Relaxed structures: AuSiAs

One point defect at a time was put into AuSiAs: Si vacancy; As vacancy. The perfect cell has 36 atoms. Its lattice was held, and the atoms relaxed.

AuSiAs (P1), relaxed in r2SCAN:
36
Lattice="6.7356 3.0784 -5.4587 7.4045 -6.1568 -0.0136 -8.0733 -3.0784 -5.4316" pbc="T T T"
Au 3.418 -3.079 -9.469
Au -0.284 0 -9.462
Si 3.444 -6.979 -8.6
Si -0.259 -3.901 -8.593
Si 7.146 -3.901 -8.607
Si 3.444 -0.823 -8.6
Si 9.361 -3.902 -7.762
Si 5.659 -0.823 -7.755
Si 1.957 -3.902 -7.749
Si -1.746 -0.823 -7.742
Au 1.98 -6.157 -6.88
Au -1.722 -3.078 -6.873
Au 5.682 -3.078 -6.887
Au 1.98 0 -6.88
As -1.796 -5.429 -5.924
As 5.608 -5.429 -5.938
As -5.498 -2.351 -5.918
As 1.906 -2.351 -5.931
As 9.311 -2.351 -5.945
As 5.608 0.727 -5.938
As 0.456 -5.431 -4.966
As 7.86 -5.431 -4.98
As -3.246 -2.353 -4.96
As 4.158 -2.353 -4.973
As 11.563 -2.353 -4.987
As 7.86 0.726 -4.98
Au 4.087 -6.157 -4.024
Au 0.385 -3.079 -4.017
Au 7.789 -3.079 -4.031
Au 4.087 0 -4.024
Si 4.113 -3.901 -3.155
Si 0.41 -0.823 -3.148
Si 6.328 -3.902 -2.31
Si 2.625 -0.823 -2.303
Au 6.351 -6.157 -1.442
Au 2.649 -3.078 -1.435

AuSiAs (P1), relaxed in PBEsol:
36
Lattice="6.6454 3.0798 -5.4745 7.2615 -6.1596 -0.0676 -7.8776 -3.0798 -5.3393" pbc="T T T"
Au 3.43 -3.081 -9.441
Au -0.2 -0.001 -9.407
Si 3.418 -6.994 -8.576
Si 7.049 -3.914 -8.61
Si 3.418 -0.835 -8.576
Si -0.213 -3.914 -8.543
Si 9.261 -3.915 -7.778
Si 2 -3.915 -7.711
Si -1.631 -0.836 -7.677
Si 5.631 -0.836 -7.745
Au 5.615 -3.08 -6.88
Au 1.984 -6.16 -6.847
Au -1.647 -3.08 -6.813
Au 1.984 -0.001 -6.847
As 5.515 -5.419 -5.954
As 9.145 -2.339 -5.987
As 5.515 0.741 -5.954
As -1.747 -5.419 -5.886
As -5.378 -2.339 -5.852
As 1.884 -2.339 -5.92
As 7.77 -5.422 -4.997
As 4.139 -2.342 -4.963
As 11.401 -2.342 -5.031
As 7.77 0.738 -4.997
As 0.509 -5.422 -4.929
As -3.122 -2.342 -4.895
Au 7.677 -3.081 -4.068
Au 4.047 -6.161 -4.034
Au 0.416 -3.081 -4.001
Au 4.047 -0.001 -4.034
Si 4.034 -3.914 -3.169
Si 0.403 -0.835 -3.136
Si 6.247 -3.915 -2.338
Si 2.616 -0.836 -2.304
Au 6.231 -6.16 -1.474
Au 2.6 -3.08 -1.44

AuSiAs (P1), relaxed in r2SCAN+D3(BJ)-ATM:
36
Lattice="6.6868 3.0741 -5.4626 7.3311 -6.1483 -0.0378 -7.9754 -3.0741 -5.3869" pbc="T T T"
Au 3.417 -3.075 -9.45
Au -0.249 -0.001 -9.431
Si 3.43 -6.972 -8.586
Si -0.235 -3.898 -8.567
Si 7.096 -3.898 -8.605
Si 3.43 -0.824 -8.586
Si 9.302 -3.899 -7.763
Si 1.971 -3.899 -7.725
Si -1.695 -0.824 -7.706
Si 5.636 -0.824 -7.744
Au 1.982 -6.148 -6.862
Au 5.648 -3.074 -6.881
Au 1.982 0 -6.862
Au -1.683 -3.074 -6.843
As 9.228 -2.345 -5.961
As -1.768 -5.42 -5.904
As 5.563 -5.42 -5.942
As -5.434 -2.345 -5.885
As 1.897 -2.345 -5.923
As 5.563 0.729 -5.942
As 7.807 -5.421 -4.984
As 4.142 -2.347 -4.965
As 11.473 -2.347 -5.003
As 7.807 0.727 -4.984
As 0.476 -5.421 -4.947
As -3.189 -2.347 -4.928
Au 4.061 -6.149 -4.025
Au 0.395 -3.075 -4.006
Au 7.727 -3.075 -4.044
Au 4.061 -0.001 -4.025
Si 4.075 -3.898 -3.161
Si 0.409 -0.824 -3.142
Si 6.281 -3.899 -2.319
Si 2.615 -0.824 -2.301
Au 6.292 -6.148 -1.456
Au 2.627 -3.074 -1.437

A neutral Si vacancy in AuSiAs (P1), 36-atom cell, relaxed in r2SCAN:
35
Lattice="6.7356 3.0784 -5.4587 7.4045 -6.1568 -0.0136 -8.0733 -3.0784 -5.4316" pbc="T T T"
Au 3.414 -3.06 -9.477
Au -0.617 0.042 -9.505
Si -0.281 -3.956 -8.584
Si 7.046 -3.89 -8.649
Si 3.408 -0.8 -8.605
Si 4.344 -6.917 -8.234
Si 9.28 -3.896 -7.769
Si 5.631 -0.805 -7.78
Si 1.972 -3.912 -7.742
Au -1.958 -3.115 -7.018
Au 2.257 -6.146 -6.867
Au 5.611 -3.057 -6.904
Au 1.898 0.003 -6.916
As 5.389 -5.492 -6.103
As -1.767 -5.437 -5.951
As 9.408 -2.403 -5.882
As -5.545 -2.336 -5.907
As 1.88 -2.331 -5.944
As 5.621 0.724 -5.941
As 7.683 -5.472 -5.09
As 0.48 -5.425 -5.03
As -3.307 -2.35 -4.972
As 11.723 -2.405 -4.861
As 4.107 -2.312 -4.95
As 7.83 0.738 -4.928
Au 7.75 -3.112 -4.088
Au 3.995 -6.133 -4.047
Au 0.361 -3.078 -4.044
Au 4.289 0.023 -3.867
Si 4.075 -3.897 -3.151
Si 0.414 -0.814 -3.201
Si 6.303 -3.906 -2.353
Si 2.633 -0.835 -2.287
Au 6.402 -6.141 -1.44
Au 2.673 -3.086 -1.365

A neutral Si vacancy in AuSiAs (P1), 36-atom cell, relaxed in PBEsol:
35
Lattice="6.6454 3.0798 -5.4745 7.2615 -6.1596 -0.0676 -7.8776 -3.0798 -5.3393" pbc="T T T"
Au 3.433 -3.067 -9.453
Au -0.548 0.031 -9.44
Si 6.954 -3.897 -8.656
Si 3.385 -0.818 -8.582
Si -0.244 -3.972 -8.524
Si 4.44 -6.956 -8.164
Si 9.18 -3.902 -7.781
Si 5.604 -0.816 -7.77
Si 2.011 -3.937 -7.71
Au -1.898 -3.08 -6.961
Au 5.535 -3.058 -6.904
Au 1.903 0.004 -6.889
Au 2.289 -6.162 -6.834
As 5.277 -5.479 -6.139
As 5.528 0.74 -5.955
As -1.711 -5.408 -5.914
As 9.266 -2.392 -5.906
As 1.849 -2.323 -5.944
As -5.448 -2.331 -5.845
As 7.58 -5.459 -5.121
As 0.547 -5.415 -5.001
As 11.583 -2.408 -4.877
As -3.202 -2.338 -4.908
As 4.075 -2.306 -4.946
As 7.743 0.748 -4.934
Au 3.939 -6.134 -4.067
Au 7.613 -3.112 -4.14
Au 0.39 -3.082 -4.031
Au 4.237 0.02 -3.89
Si 3.987 -3.909 -3.161
Si 0.404 -0.823 -3.196
Si 6.212 -3.914 -2.378
Si 2.616 -0.856 -2.291
Au 6.29 -6.139 -1.469
Au 2.635 -3.09 -1.352

A neutral Si vacancy in AuSiAs (P1), 36-atom cell, relaxed in r2SCAN+D3(BJ)-ATM:
35
Lattice="6.6868 3.0741 -5.4626 7.3311 -6.1483 -0.0378 -7.9754 -3.0741 -5.3869" pbc="T T T"
Au 3.413 -3.057 -9.463
Au -0.578 0.036 -9.458
Si -0.26 -3.953 -8.557
Si 7.002 -3.883 -8.644
Si 3.395 -0.804 -8.593
Si 4.397 -6.905 -8.191
Si 9.225 -3.891 -7.767
Si 5.608 -0.804 -7.767
Si 1.985 -3.915 -7.725
Au -1.921 -3.093 -6.99
Au 2.263 -6.144 -6.856
Au 5.576 -3.05 -6.898
Au 1.899 0.001 -6.903
As 5.34 -5.477 -6.109
As -1.737 -5.418 -5.932
As 9.335 -2.4 -5.889
As -5.486 -2.334 -5.876
As 1.862 -2.329 -5.943
As 5.572 0.727 -5.943
As 7.63 -5.463 -5.099
As 0.502 -5.417 -5.012
As 11.639 -2.404 -4.87
As -3.254 -2.345 -4.94
As 4.078 -2.309 -4.947
As 7.776 0.738 -4.93
Au 7.683 -3.109 -4.103
Au 3.968 -6.125 -4.049
Au 0.367 -3.076 -4.036
Au 4.252 0.02 -3.873
Si 4.032 -3.892 -3.156
Si 0.407 -0.817 -3.198
Si 6.251 -3.9 -2.362
Si 2.613 -0.84 -2.286
Au 6.338 -6.131 -1.458
Au 2.65 -3.084 -1.363
